Relaxed structures: P63/m Ti3Se4(10-10) on Fm-3m CaO(100)

3 cells of Ti3Se4(10-10) on 9 of CaO(100), with [1-213] along [011]; the film is strained by +1.1% and −3.1% in the plane and +0.7% along its normal. The learned potential PET-MAD placed the film on the substrate, for up to three pairs of terminations. DFT then relaxed up to 6 Å on each side of the interface, with the rest of the substrate held and the rest of the film rigid, and the same atoms of each slab alone.

The interface (72 Ca, 72 O, 48 Se and 36 Ti atoms), relaxed in r2SCAN+rVV10:
228
Lattice="-10.1675 0 0 -3.3892 -10.1675 0 0 0 48" pbc="T T F"
Ca -11.861 -8.476 6.851
Ca -8.472 -8.476 6.851
Ca -5.083 -8.476 6.851
O -10.168 -6.781 6.881
O -6.779 -6.781 6.881
O -3.39 -6.781 6.881
Ca -11.861 -5.087 6.851
Ca -8.472 -5.087 6.851
Ca -5.083 -5.087 6.851
O -10.168 -3.392 6.881
O -6.779 -3.392 6.881
O -3.39 -3.392 6.881
Ca -8.472 -1.698 6.851
Ca -5.083 -1.698 6.851
Ca -1.694 -1.698 6.851
O -6.779 -0.003 6.881
O -3.39 -0.003 6.881
O -0.001 -0.003 6.881
O -11.863 -8.473 9.226
O -8.474 -8.473 9.226
O -5.085 -8.473 9.226
Ca -10.167 -6.779 9.216
Ca -6.778 -6.779 9.216
Ca -3.389 -6.779 9.216
O -8.474 -5.084 9.226
O -5.085 -5.084 9.226
O -1.695 -5.084 9.226
Ca -10.167 -3.39 9.216
Ca -6.778 -3.39 9.216
Ca -3.389 -3.39 9.216
O -8.474 -1.695 9.226
O -5.085 -1.695 9.226
O -1.695 -1.695 9.226
Ca -10.167 -0.001 9.216
Ca -6.778 -0.001 9.216
Ca -3.389 -0.001 9.216
Ca -11.862 -8.473 11.608
Ca -8.473 -8.473 11.608
Ca -5.084 -8.473 11.608
O -10.168 -6.778 11.608
O -6.778 -6.778 11.608
O -3.389 -6.778 11.608
Ca -8.473 -5.084 11.608
Ca -5.084 -5.084 11.608
Ca -1.695 -5.084 11.608
O -10.168 -3.389 11.608
O -6.778 -3.389 11.608
O -3.389 -3.389 11.608
Ca -8.473 -1.695 11.608
Ca -5.084 -1.695 11.608
Ca -1.695 -1.695 11.608
O -6.778 0 11.608
O -3.389 0 11.608
O 0 0 11.608
O -11.862 -8.473 14.005
O -8.473 -8.473 14.005
O -5.084 -8.473 14.005
Ca -10.168 -6.778 14.005
Ca -6.778 -6.778 14.005
Ca -3.389 -6.778 14.005
O -8.473 -5.084 14.005
O -5.084 -5.084 14.005
O -1.695 -5.084 14.005
Ca -10.168 -3.389 14.005
Ca -6.778 -3.389 14.005
Ca -3.389 -3.389 14.005
O -8.473 -1.695 14.005
O -5.084 -1.695 14.005
O -1.695 -1.695 14.005
Ca -6.778 0 14.005
Ca -3.389 0 14.005
Ca 0 0 14.005
Ca -11.862 -8.473 16.401
Ca -8.473 -8.473 16.401
Ca -5.084 -8.473 16.401
O -10.168 -6.778 16.401
O -6.778 -6.778 16.401
O -3.389 -6.778 16.401
Ca -8.473 -5.084 16.401
Ca -5.084 -5.084 16.401
Ca -1.695 -5.084 16.401
O -10.168 -3.389 16.401
O -6.778 -3.389 16.401
O -3.389 -3.389 16.401
Ca -8.473 -1.695 16.401
Ca -5.084 -1.695 16.401
Ca -1.695 -1.695 16.401
O -6.778 0 16.401
O -3.389 0 16.401
O 0 0 16.401
O -11.862 -8.473 18.798
O -8.473 -8.473 18.798
O -5.084 -8.473 18.798
Ca -10.168 -6.778 18.798
Ca -6.778 -6.778 18.798
Ca -3.389 -6.778 18.798
O -8.473 -5.084 18.798
O -5.084 -5.084 18.798
O -1.695 -5.084 18.798
Ca -10.168 -3.389 18.798
Ca -6.778 -3.389 18.798
Ca -3.389 -3.389 18.798
O -8.473 -1.695 18.798
O -5.084 -1.695 18.798
O -1.695 -1.695 18.798
Ca -6.778 0 18.798
Ca -3.389 0 18.798
Ca 0 0 18.798
Ca -5.12 -5.077 21.132
Ca -5.11 -1.679 21.146
O -6.734 -10.152 21.229
Ca -11.821 -8.471 21.168
Ca -8.481 -8.451 21.183
Ca -5.082 -8.469 21.189
O -6.772 -6.813 21.184
O -3.36 -6.768 21.174
O -10.199 -6.73 21.23
Ca -8.475 -5.089 21.225
Ca -1.687 -5.059 21.153
O -6.797 -3.395 21.16
O -3.347 -3.377 21.211
Ca -8.447 -1.725 21.19
Ca -1.693 -1.69 21.222
O -6.782 0 21.163
O -0.018 -0.013 21.217
O -10.215 -3.396 21.281
O -5.109 -5.132 23.313
O -11.809 -8.473 23.425
O -5.148 -1.666 23.367
O -8.503 -8.451 23.451
Ca -3.375 -6.732 23.466
O -8.507 -5.089 23.53
O -8.44 -1.74 23.497
Ca -9.945 -0.024 23.54
Ca -6.937 -10.075 23.616
Ca -3.629 -3.314 23.582
Ca -6.749 -0.025 23.621
O -4.912 -8.451 23.733
Ca -10.114 -6.88 23.711
Ca -6.802 -6.688 23.667
Ca -10.043 -3.415 23.744
Ca -6.755 -3.401 23.657
O -1.669 -1.689 23.81
O -1.847 -5 24.024
Ti -4.572 -8.554 25.662
Ti -1.745 -1.355 25.697
Ti -2.366 -4.944 25.859
Se -4.768 -4.184 26.221
Se -4.043 -0.753 26.347
Se -6.563 -7.451 26.493
Se -2.488 -7.239 26.653
Se -11.051 -3.424 27.019
Se -10.206 -0.181 27.04
Ti -4.642 -6.255 27.722
Ti -3.329 -2.744 27.76
Ti -5.768 -9.599 27.874
Se -6.575 -5.384 29.28
Se -5.423 -2.03 29.281
Se -7.733 -8.783 29.361
Se -3.281 -4.774 29.441
Se -4.438 -8.115 29.518
Se -2.153 -1.355 29.556
Se -11.17 -9.356 29.708
Se -10.057 -5.966 29.697
Se -8.902 -2.557 29.731
Ti -12.303 -7.089 29.78
Ti -11.152 -3.664 29.762
Ti -10.043 -0.269 29.763
Ti -7.882 -6.789 30.917
Ti -6.743 -3.435 30.911
Ti -5.64 -0.081 30.918
Ti -5.999 -9.443 31.106
Ti -4.883 -6.047 31.074
Ti -3.745 -2.689 31.072
Ti -11.781 -9.21 32.209
Ti -10.651 -5.82 32.209
Ti -9.521 -2.431 32.209
Se -2.731 -6.92 32.254
Se -1.601 -3.531 32.254
Se -0.472 -0.142 32.254
Se -9.467 -8.133 32.436
Se -8.337 -4.744 32.436
Se -7.207 -1.355 32.436
Se -6.184 -7.485 32.703
Se -5.054 -4.096 32.703
Se -3.924 -0.707 32.703
Ti -9.342 -10.076 34.171
Ti -8.212 -6.687 34.171
Ti -7.082 -3.298 34.171
Se -11.668 -9.262 34.858
Se -10.538 -5.873 34.858
Se -9.409 -2.484 34.858
Se -7.866 -8.69 35.71
Se -6.736 -5.301 35.71
Se -5.607 -1.912 35.71
Ti -10.192 -7.869 36.397
Ti -9.062 -4.48 36.397
Ti -7.933 -1.091 36.397
Se -12.171 -7.093 37.98
Se -11.041 -3.704 37.98
Se -9.911 -0.315 37.98
Se -9.988 -9.838 38.104
Se -5.376 -7.686 38.094
Se -8.858 -6.448 38.104
Se -4.246 -4.297 38.094
Se -7.728 -3.059 38.104
Se -3.117 -0.908 38.094
Ti -7.661 -8.78 38.296
Ti -6.532 -5.391 38.296
Ti -5.402 -2.002 38.296
Ti -3.345 -8.495 39.612
Ti -2.216 -5.106 39.612
Ti -1.086 -1.717 39.612
Ti -10.401 -7.791 39.68
Ti -9.271 -4.401 39.68
Ti -8.141 -1.012 39.68
Ti -5.972 -7.527 40.468
Ti -4.843 -4.138 40.468
Ti -3.713 -0.749 40.468
Se -8.207 -8.641 40.825
Se -7.077 -5.252 40.825
Se -5.947 -1.862 40.825
Se -4.939 -9.802 41.224
Se -11.726 -9.208 41.245
Se -3.81 -6.413 41.224
Se -10.596 -5.819 41.245
Se -2.68 -3.024 41.224
Se -9.466 -2.429 41.245

The strained slab of P63/m Ti3Se4(10-10) alone (48 Se and 36 Ti atoms), relaxed in r2SCAN+rVV10:
84
Lattice="-10.1675 0 0 -3.3892 -10.1675 0 0 0 28.8" pbc="T T F"
Ti -3.876 -7.992 6.679
Ti -2.898 -5.109 6.679
Ti -1.634 -1.502 6.823
Se -6.171 -7.487 7.003
Se -4.999 -4.048 6.995
Se -3.861 -0.687 6.982
Se -11.28 -3.676 7.845
Se -10.094 -0.058 7.835
Se -12.285 -6.982 8.045
Ti -5.723 -9.5 8.601
Ti -4.541 -6.134 8.562
Ti -3.445 -2.702 8.596
Se -7.731 -8.728 10.106
Se -6.593 -5.325 10.121
Se -5.461 -1.919 10.107
Se -3.311 -4.665 10.349
Se -4.442 -8.06 10.353
Se -2.179 -1.277 10.351
Se -8.933 -2.495 10.547
Se -11.179 -9.292 10.572
Ti -12.29 -7.002 10.629
Se -10.044 -5.89 10.571
Ti -11.178 -3.611 10.6
Ti -10.049 -0.203 10.593
Ti -9.009 -10.142 11.746
Ti -7.882 -6.762 11.733
Ti -6.753 -3.353 11.728
Ti -6.028 -9.362 11.914
Ti -4.888 -5.986 11.906
Ti -3.771 -2.597 11.907
Ti -11.789 -9.136 13.045
Ti -10.659 -5.747 13.045
Ti -9.53 -2.357 13.045
Se -2.74 -6.847 13.09
Se -1.61 -3.458 13.09
Se -0.48 -0.068 13.09
Se -9.475 -8.06 13.273
Se -8.346 -4.67 13.273
Se -7.216 -1.281 13.273
Se -6.192 -7.411 13.539
Se -5.062 -4.022 13.539
Se -3.933 -0.633 13.539
Ti -9.35 -10.003 15.008
Ti -8.22 -6.614 15.008
Ti -7.091 -3.224 15.008
Se -11.676 -9.188 15.694
Se -10.547 -5.799 15.694
Se -9.417 -2.41 15.694
Se -7.874 -8.617 16.546
Se -6.745 -5.227 16.546
Se -5.615 -1.838 16.546
Ti -10.2 -7.796 17.233
Ti -9.071 -4.406 17.233
Ti -7.941 -1.017 17.233
Se -12.179 -7.019 18.816
Se -11.049 -3.63 18.816
Se -9.92 -0.241 18.816
Se -9.996 -9.764 18.94
Se -5.385 -7.612 18.93
Se -8.867 -6.375 18.94
Se -4.255 -4.223 18.93
Se -7.737 -2.985 18.94
Se -3.125 -0.834 18.93
Ti -7.67 -8.707 19.132
Ti -6.54 -5.317 19.132
Ti -5.41 -1.928 19.132
Ti -3.354 -8.422 20.448
Ti -2.224 -5.032 20.448
Ti -1.094 -1.643 20.448
Ti -10.409 -7.717 20.516
Ti -9.28 -4.327 20.516
Ti -8.15 -0.938 20.516
Ti -5.981 -7.453 21.304
Ti -4.851 -4.064 21.304
Ti -3.721 -0.675 21.304
Se -8.215 -8.567 21.661
Se -7.085 -5.178 21.661
Se -5.956 -1.789 21.661
Se -4.948 -9.729 22.06
Se -11.734 -9.134 22.081
Se -3.818 -6.339 22.06
Se -10.604 -5.745 22.081
Se -2.688 -2.95 22.06
Se -9.475 -2.356 22.081

The interface (72 Ca, 72 O, 48 Se and 36 Ti atoms), relaxed in r2SCAN+rVV10:
228
Lattice="-10.1675 0 0 -3.3892 -10.1675 0 0 0 48" pbc="T T F"
Ca -11.861 -8.476 6.559
Ca -8.472 -8.476 6.559
Ca -5.083 -8.476 6.559
O -10.168 -6.781 6.59
O -6.779 -6.781 6.59
O -3.39 -6.781 6.59
Ca -11.861 -5.087 6.559
Ca -8.472 -5.087 6.559
Ca -5.083 -5.087 6.559
O -10.168 -3.392 6.59
O -6.779 -3.392 6.59
O -3.39 -3.392 6.59
Ca -8.472 -1.698 6.559
Ca -5.083 -1.698 6.559
Ca -1.694 -1.698 6.559
O -6.779 -0.003 6.59
O -3.39 -0.003 6.59
O -0.001 -0.003 6.59
O -11.863 -8.473 8.935
O -8.474 -8.473 8.935
O -5.085 -8.473 8.935
Ca -10.167 -6.779 8.925
Ca -6.778 -6.779 8.925
Ca -3.389 -6.779 8.925
O -8.474 -5.084 8.935
O -5.085 -5.084 8.935
O -1.695 -5.084 8.935
Ca -10.167 -3.39 8.925
Ca -6.778 -3.39 8.925
Ca -3.389 -3.39 8.925
O -8.474 -1.695 8.935
O -5.085 -1.695 8.935
O -1.695 -1.695 8.935
Ca -10.167 -0.001 8.925
Ca -6.778 -0.001 8.925
Ca -3.389 -0.001 8.925
Ca -11.862 -8.473 11.316
Ca -8.473 -8.473 11.316
Ca -5.084 -8.473 11.316
O -10.168 -6.778 11.316
O -6.778 -6.778 11.316
O -3.389 -6.778 11.316
Ca -8.473 -5.084 11.316
Ca -5.084 -5.084 11.316
Ca -1.695 -5.084 11.316
O -10.168 -3.389 11.316
O -6.778 -3.389 11.316
O -3.389 -3.389 11.316
Ca -8.473 -1.695 11.316
Ca -5.084 -1.695 11.316
Ca -1.695 -1.695 11.316
O -6.778 0 11.316
O -3.389 0 11.316
O 0 0 11.316
O -11.862 -8.473 13.713
O -8.473 -8.473 13.713
O -5.084 -8.473 13.713
Ca -10.168 -6.778 13.713
Ca -6.778 -6.778 13.713
Ca -3.389 -6.778 13.713
O -8.473 -5.084 13.713
O -5.084 -5.084 13.713
O -1.695 -5.084 13.713
Ca -10.168 -3.389 13.713
Ca -6.778 -3.389 13.713
Ca -3.389 -3.389 13.713
O -8.473 -1.695 13.713
O -5.084 -1.695 13.713
O -1.695 -1.695 13.713
Ca -6.778 0 13.713
Ca -3.389 0 13.713
Ca 0 0 13.713
Ca -11.862 -8.473 16.11
Ca -8.473 -8.473 16.11
Ca -5.084 -8.473 16.11
O -10.168 -6.778 16.11
O -6.778 -6.778 16.11
O -3.389 -6.778 16.11
Ca -8.473 -5.084 16.11
Ca -5.084 -5.084 16.11
Ca -1.695 -5.084 16.11
O -10.168 -3.389 16.11
O -6.778 -3.389 16.11
O -3.389 -3.389 16.11
Ca -8.473 -1.695 16.11
Ca -5.084 -1.695 16.11
Ca -1.695 -1.695 16.11
O -6.778 0 16.11
O -3.389 0 16.11
O 0 0 16.11
O -11.862 -8.473 18.506
O -8.473 -8.473 18.506
O -5.084 -8.473 18.506
Ca -10.168 -6.778 18.506
Ca -6.778 -6.778 18.506
Ca -3.389 -6.778 18.506
O -8.473 -5.084 18.506
O -5.084 -5.084 18.506
O -1.695 -5.084 18.506
Ca -10.168 -3.389 18.506
Ca -6.778 -3.389 18.506
Ca -3.389 -3.389 18.506
O -8.473 -1.695 18.506
O -5.084 -1.695 18.506
O -1.695 -1.695 18.506
Ca -6.778 0 18.506
Ca -3.389 0 18.506
Ca 0 0 18.506
Ca -5.075 -5.081 20.793
O -6.765 -10.165 20.897
O -3.391 -10.162 20.911
Ca -11.854 -8.486 20.899
Ca -8.48 -8.484 20.868
Ca -5.07 -8.475 20.937
O -10.163 -6.776 20.871
O -6.725 -6.743 20.925
Ca -11.857 -5.088 20.904
Ca -8.463 -5.072 20.891
O -10.164 -3.385 20.886
O -6.728 -3.418 20.94
O -3.414 -3.427 20.941
Ca -8.472 -1.678 20.894
Ca -5.08 -1.695 20.921
Ca -1.677 -1.685 20.897
O -6.771 -0.001 20.893
O -3.427 -6.748 20.96
O -8.468 -8.452 23.132
O -11.85 -8.474 23.179
O -8.412 -5.071 23.152
O -1.699 -5.089 23.184
O -8.465 -1.685 23.166
O -5.031 -1.723 23.208
O -1.682 -1.695 23.207
Ca -10.151 -10.128 23.338
O -5.107 -8.447 23.286
Ca -6.883 -6.862 23.298
Ca -10.146 -6.761 23.253
Ca -10.156 -3.407 23.284
Ca -3.267 -3.321 23.336
Ca -3.392 0.001 23.275
Ca -3.258 -6.874 23.387
Ca -6.889 -3.273 23.364
Ca -10.142 -0.032 23.363
O -4.875 -5.09 24.263
Ti -4.856 -5.088 26.051
Se -8.147 -9.613 26.199
Se -10.37 -6.831 26.236
Se -7.096 -6.266 26.205
Se -9.242 -3.439 26.176
Se -5.938 -2.741 26.2
Se -8.104 -0.028 26.217
Se -3.702 -7.411 26.549
Se -2.58 -3.97 26.554
Se -1.448 -0.632 26.584
Ti -5.952 -8.511 26.825
Ti -3.717 -1.696 26.872
Ti -11.696 -8.23 27.802
Ti -10.567 -4.852 27.786
Ti -7.452 -4.132 27.798
Ti -9.428 -1.478 27.777
Ti -8.554 -7.527 27.878
Ti -6.312 -0.774 27.87
Se -5.303 -5.003 28.931
Ti -4.226 -7.281 29.095
Ti -3.111 -3.867 29.104
Ti -1.979 -0.475 29.108
Se -6.51 -8.349 29.238
Se -13.227 -9.595 29.328
Se -12.108 -6.183 29.335
Se -10.972 -2.801 29.328
Se -4.264 -1.576 29.273
Se -9.918 -8.939 29.482
Se -8.767 -5.522 29.467
Se -7.654 -2.195 29.469
Ti -11.922 -8.151 31.042
Ti -10.793 -4.762 31.042
Ti -9.663 -1.373 31.042
Se -4.081 -7.337 31.729
Se -2.951 -3.948 31.729
Se -1.822 -0.558 31.729
Se -11.576 -10.154 32.581
Se -10.447 -6.765 32.581
Se -9.317 -3.376 32.581
Ti -3.735 -9.333 33.268
Ti -2.605 -5.944 33.268
Ti -1.475 -2.555 33.268
Se -5.758 -8.541 34.739
Se -4.628 -5.152 34.739
Se -3.499 -1.762 34.739
Se -12.642 -7.89 35.001
Se -11.512 -4.501 35.001
Se -10.382 -1.112 35.001
Se -9.211 -9.105 35.188
Ti -10.33 -6.811 35.232
Se -8.082 -5.716 35.188
Ti -9.2 -3.422 35.232
Se -6.952 -2.327 35.188
Ti -8.07 -0.033 35.232
Ti -7.048 -9.958 36.37
Ti -5.918 -6.569 36.37
Ti -4.788 -3.18 36.37
Ti -4.094 -9.193 36.55
Ti -2.964 -5.803 36.55
Ti -1.834 -2.414 36.55
Ti -9.855 -8.943 37.641
Ti -8.726 -5.554 37.641
Ti -7.596 -2.164 37.641
Se -12.1 -10.053 37.709
Se -10.97 -6.664 37.709
Se -9.84 -3.274 37.709
Se -7.542 -7.881 37.893
Se -6.412 -4.492 37.893
Se -5.283 -1.102 37.893
Se -4.25 -7.236 38.172
Se -3.12 -3.846 38.172
Se -1.99 -0.457 38.172
Ti -7.402 -9.834 39.666
Ti -6.272 -6.445 39.666
Ti -5.143 -3.056 39.666
Se -9.806 -8.969 40.344
Se -8.676 -5.58 40.344
Se -7.546 -2.191 40.344
Se -5.825 -8.476 41.225
Se -4.695 -5.087 41.225
Se -3.566 -1.698 41.225
Ti -8.035 -7.677 41.465
Ti -6.906 -4.288 41.465
Ti -5.776 -0.899 41.465

The strained slab of P63/m Ti3Se4(10-10) alone (48 Se and 36 Ti atoms), relaxed in r2SCAN+rVV10:
84
Lattice="-10.1675 0 0 -3.3892 -10.1675 0 0 0 28.8" pbc="T T F"
Se -8.077 -9.593 6.726
Se -6.947 -6.204 6.726
Se -5.817 -2.815 6.726
Se -10.299 -6.816 6.757
Se -9.169 -3.427 6.757
Se -8.039 -0.038 6.757
Se -3.655 -7.383 7.162
Se -2.525 -3.994 7.162
Se -1.395 -0.605 7.161
Ti -5.916 -8.479 7.412
Ti -4.786 -5.09 7.412
Ti -3.656 -1.701 7.412
Ti -11.649 -8.225 8.317
Ti -10.519 -4.836 8.317
Ti -9.39 -1.447 8.317
Ti -8.489 -7.513 8.38
Ti -7.359 -4.124 8.38
Ti -6.229 -0.735 8.38
Ti -4.167 -7.25 9.69
Ti -3.038 -3.861 9.69
Ti -1.908 -0.472 9.69
Se -6.458 -8.334 9.815
Se -5.329 -4.945 9.815
Se -4.199 -1.556 9.815
Se -13.161 -9.571 9.903
Se -12.031 -6.182 9.903
Se -10.902 -2.793 9.903
Se -9.852 -8.916 9.999
Se -8.722 -5.527 9.999
Se -7.593 -2.138 9.998
Ti -11.836 -8.143 11.616
Ti -10.706 -4.753 11.616
Ti -9.577 -1.364 11.616
Se -3.995 -7.328 12.303
Se -2.865 -3.939 12.303
Se -1.735 -0.55 12.303
Se -11.49 -10.146 13.155
Se -10.36 -6.757 13.155
Se -9.231 -3.367 13.155
Ti -3.649 -9.325 13.841
Ti -2.519 -5.936 13.841
Ti -1.389 -2.546 13.841
Se -5.672 -8.533 15.312
Se -4.542 -5.143 15.312
Se -3.412 -1.754 15.312
Se -12.555 -7.882 15.575
Se -11.426 -4.492 15.575
Se -10.296 -1.103 15.575
Se -9.125 -9.097 15.762
Ti -10.243 -6.803 15.805
Se -7.996 -5.708 15.762
Ti -9.114 -3.413 15.805
Se -6.866 -2.318 15.762
Ti -7.984 -0.024 15.805
Ti -6.961 -9.949 16.943
Ti -5.832 -6.56 16.943
Ti -4.702 -3.171 16.943
Ti -4.008 -9.184 17.124
Ti -2.878 -5.795 17.124
Ti -1.748 -2.406 17.124
Ti -9.769 -8.934 18.215
Ti -8.639 -5.545 18.215
Ti -7.51 -2.156 18.215
Se -12.014 -10.044 18.282
Se -10.884 -6.655 18.282
Se -9.754 -3.266 18.282
Se -7.456 -7.872 18.467
Se -6.326 -4.483 18.467
Se -5.197 -1.094 18.467
Se -4.163 -7.227 18.745
Se -3.034 -3.838 18.745
Se -1.904 -0.449 18.745
Ti -7.316 -9.826 20.24
Ti -6.186 -6.437 20.24
Ti -5.056 -3.048 20.24
Se -9.719 -8.961 20.917
Se -8.59 -5.572 20.917
Se -7.46 -2.182 20.917
Se -5.739 -8.467 21.799
Se -4.609 -5.078 21.799
Se -3.479 -1.689 21.799
Ti -7.949 -7.669 22.038
Ti -6.819 -4.28 22.038
Ti -5.69 -0.89 22.038

The interface (72 Ca, 72 O, 48 Se and 36 Ti atoms), relaxed in r2SCAN+rVV10:
228
Lattice="-10.1675 0 0 -3.3892 -10.1675 0 0 0 51.2" pbc="T T F"
Ca -11.861 -8.476 6.723
Ca -8.472 -8.476 6.723
Ca -5.083 -8.476 6.723
Ca -11.861 -5.087 6.723
Ca -8.472 -5.087 6.723
Ca -5.083 -5.087 6.723
Ca -8.472 -1.698 6.723
Ca -5.083 -1.698 6.723
Ca -1.694 -1.698 6.723
O -10.168 -6.781 6.754
O -6.779 -6.781 6.754
O -3.39 -6.781 6.754
O -10.168 -3.392 6.754
O -6.779 -3.392 6.754
O -3.39 -3.392 6.754
O -6.779 -0.003 6.754
O -3.39 -0.003 6.754
O -0.001 -0.003 6.754
O -11.863 -8.473 9.099
O -8.474 -8.473 9.099
O -5.085 -8.473 9.099
Ca -10.167 -6.779 9.089
Ca -6.778 -6.779 9.089
Ca -3.389 -6.779 9.089
O -8.474 -5.084 9.099
O -5.085 -5.084 9.099
O -1.695 -5.084 9.099
Ca -10.167 -3.39 9.089
Ca -6.778 -3.39 9.089
Ca -3.389 -3.39 9.089
O -8.474 -1.695 9.099
O -5.085 -1.695 9.099
O -1.695 -1.695 9.099
Ca -10.167 -0.001 9.089
Ca -6.778 -0.001 9.089
Ca -3.389 -0.001 9.089
Ca -11.862 -8.473 11.48
Ca -8.473 -8.473 11.48
Ca -5.084 -8.473 11.48
O -10.168 -6.778 11.48
O -6.778 -6.778 11.48
O -3.389 -6.778 11.48
Ca -8.473 -5.084 11.48
Ca -5.084 -5.084 11.48
Ca -1.695 -5.084 11.48
O -10.168 -3.389 11.48
O -6.778 -3.389 11.48
O -3.389 -3.389 11.48
Ca -8.473 -1.695 11.48
Ca -5.084 -1.695 11.48
Ca -1.695 -1.695 11.48
O -6.778 0 11.48
O -3.389 0 11.48
O 0 0 11.48
O -11.862 -8.473 13.877
O -8.473 -8.473 13.877
O -5.084 -8.473 13.877
Ca -10.168 -6.778 13.877
Ca -6.778 -6.778 13.877
Ca -3.389 -6.778 13.877
O -8.473 -5.084 13.877
O -5.084 -5.084 13.877
O -1.695 -5.084 13.877
Ca -10.168 -3.389 13.877
Ca -6.778 -3.389 13.877
Ca -3.389 -3.389 13.877
O -8.473 -1.695 13.877
O -5.084 -1.695 13.877
O -1.695 -1.695 13.877
Ca -6.778 0 13.877
Ca -3.389 0 13.877
Ca 0 0 13.877
Ca -11.862 -8.473 16.273
Ca -8.473 -8.473 16.273
Ca -5.084 -8.473 16.273
O -10.168 -6.778 16.273
O -6.778 -6.778 16.273
O -3.389 -6.778 16.273
Ca -8.473 -5.084 16.273
Ca -5.084 -5.084 16.273
Ca -1.695 -5.084 16.273
O -10.168 -3.389 16.273
O -6.778 -3.389 16.273
O -3.389 -3.389 16.273
Ca -8.473 -1.695 16.273
Ca -5.084 -1.695 16.273
Ca -1.695 -1.695 16.273
O -6.778 0 16.273
O -3.389 0 16.273
O 0 0 16.273
O -11.862 -8.473 18.67
O -8.473 -8.473 18.67
O -5.084 -8.473 18.67
Ca -10.168 -6.778 18.67
Ca -6.778 -6.778 18.67
Ca -3.389 -6.778 18.67
O -8.473 -5.084 18.67
O -5.084 -5.084 18.67
O -1.695 -5.084 18.67
Ca -10.168 -3.389 18.67
Ca -6.778 -3.389 18.67
Ca -3.389 -3.389 18.67
O -8.473 -1.695 18.67
O -5.084 -1.695 18.67
O -1.695 -1.695 18.67
Ca -6.778 0 18.67
Ca -3.389 0 18.67
Ca 0 0 18.67
O -10.168 -10.166 21.07
O -6.776 -10.166 21.071
O -3.39 -10.166 21.072
Ca -11.858 -8.473 21.065
Ca -8.473 -8.473 21.057
Ca -5.085 -8.473 21.063
O -10.168 -6.777 21.073
O -6.777 -6.778 21.065
O -3.386 -6.78 21.071
Ca -11.861 -5.083 21.066
Ca -8.475 -5.087 21.053
Ca -5.082 -5.084 21.054
O -10.17 -3.388 21.072
O -6.78 -3.389 21.055
O -3.387 -3.389 21.072
Ca -8.474 -1.691 21.058
Ca -5.082 -1.69 21.052
Ca -1.697 -1.694 21.066
Ca -6.777 -10.165 23.447
O -11.86 -8.471 23.402
O -8.473 -8.466 23.367
O -5.079 -8.475 23.401
Ca -10.161 -6.776 23.445
Ca -6.768 -6.774 23.437
Ca -3.385 -6.78 23.424
O -8.479 -5.075 23.37
O -5.074 -5.093 23.372
O -1.693 -5.083 23.406
Ca -10.166 -3.385 23.433
Ca -6.788 -3.388 23.409
Ca -3.397 -3.393 23.438
O -8.479 -1.688 23.387
O -5.082 -1.698 23.362
O -1.696 -1.694 23.406
Ca -10.166 0.001 23.428
Ca -6.78 -0.002 23.449
Se -7.903 -6.611 26.438
Se -6.135 -3.438 26.393
Se -5.091 -0.007 26.35
Ti -7.922 -8.463 28.006
Ti -6.797 -5.125 28.015
Ti -5.595 -1.712 28.026
Se -9.83 -7.745 29.416
Se -8.685 -4.325 29.411
Se -7.542 -0.96 29.393
Se -6.42 -7.126 29.629
Se -5.311 -3.732 29.676
Se -4.175 -0.329 29.669
Se -3.09 -8.309 29.825
Se -1.957 -4.912 29.822
Se -0.828 -1.53 29.826
Ti -5.311 -9.428 30.076
Ti -4.175 -6.02 30.071
Ti -3.06 -2.633 30.063
Ti -9.977 -5.773 31.042
Ti -8.843 -2.372 31.05
Ti -11.114 -9.176 31.05
Ti -8.104 -8.388 31.203
Ti -6.979 -5.012 31.203
Ti -5.849 -1.616 31.208
Ti -3.711 -8.156 32.341
Ti -2.581 -4.775 32.337
Ti -1.454 -1.375 32.34
Se -5.98 -9.248 32.486
Se -4.852 -5.866 32.481
Se -3.718 -2.476 32.48
Se -11.566 -7.093 32.567
Se -10.438 -3.702 32.567
Se -9.311 -0.313 32.573
Se -9.4 -9.83 32.832
Se -8.27 -6.441 32.832
Se -7.14 -3.052 32.832
Ti -11.428 -9.032 34.301
Ti -10.298 -5.643 34.301
Ti -9.168 -2.254 34.301
Se -3.587 -8.218 34.987
Se -2.457 -4.829 34.987
Se -1.327 -1.44 34.987
Se -9.952 -7.646 35.839
Se -8.822 -4.257 35.839
Se -7.693 -0.868 35.839
Ti -12.278 -6.825 36.526
Ti -11.148 -3.436 36.526
Ti -10.019 -0.047 36.526
Se -5.264 -9.422 37.997
Se -4.134 -6.033 37.997
Se -3.004 -2.644 37.997
Se -12.147 -8.771 38.26
Se -11.017 -5.382 38.26
Se -9.888 -1.993 38.26
Se -8.717 -9.986 38.447
Se -7.587 -6.597 38.447
Se -6.458 -3.208 38.447
Ti -9.848 -7.699 38.519
Ti -8.718 -4.31 38.519
Ti -7.588 -0.921 38.519
Ti -5.415 -7.469 39.656
Ti -4.286 -4.08 39.656
Ti -3.156 -0.691 39.656
Ti -3.594 -10.087 39.792
Ti -2.464 -6.698 39.792
Ti -1.334 -3.308 39.792
Ti -9.383 -9.818 40.774
Ti -8.254 -6.429 40.774
Ti -7.124 -3.04 40.774
Se -10.467 -7.551 41.044
Se -9.337 -4.161 41.044
Se -8.207 -0.772 41.044
Se -7.128 -8.733 41.286
Se -5.998 -5.344 41.286
Se -4.868 -1.955 41.286
Se -3.695 -8.154 41.446
Se -2.565 -4.765 41.446
Se -1.436 -1.376 41.446
Ti -5.551 -7.414 42.896
Ti -4.421 -4.024 42.896
Ti -3.291 -0.635 42.896
Se -5.883 -9.178 44.517
Se -4.754 -5.789 44.517
Se -3.624 -2.4 44.517
